Relaxed structures from a DFT study of the gas-phase insertion TaBr5 + SiH2 → Ta(SiH2Br)Br4

They can include metastable forms and fragments. Learned potentials proposed many of the starting structures.

A free molecule (5 Br, 2 H, 1 Si and 1 Ta atoms, singlet), relaxed in ωB97X-D3(BJ):
9
pbc="F F F"
Ta 0.106 -0.424 0.956
Br -2.024 -1.433 0.262
Br 1.128 -2.548 1.43
Br 2.262 0.734 0.741
Br -0.662 0.645 3.01
Si 0.012 0.312 -1.494
H 1.142 0.933 -2.218
H -1.006 -0.157 -2.461
Br -0.957 1.939 -0.226

The reactants' complex (5 Br, 2 H, 1 Si and 1 Ta atoms, singlet), relaxed in ωB97X-D3(BJ):
9
pbc="F F F"
Ta 0.569 0.47 -0.486
Br -0.676 -0.187 -2.499
Br 2.537 -0.707 -1.232
Br 0.877 2.791 -1.062
Br -1.805 0.994 0.527
Br 1.395 0.572 1.811
Si -1.669 -1.426 0.735
H -0.162 -1.234 0.086
H -1.067 -1.272 2.12
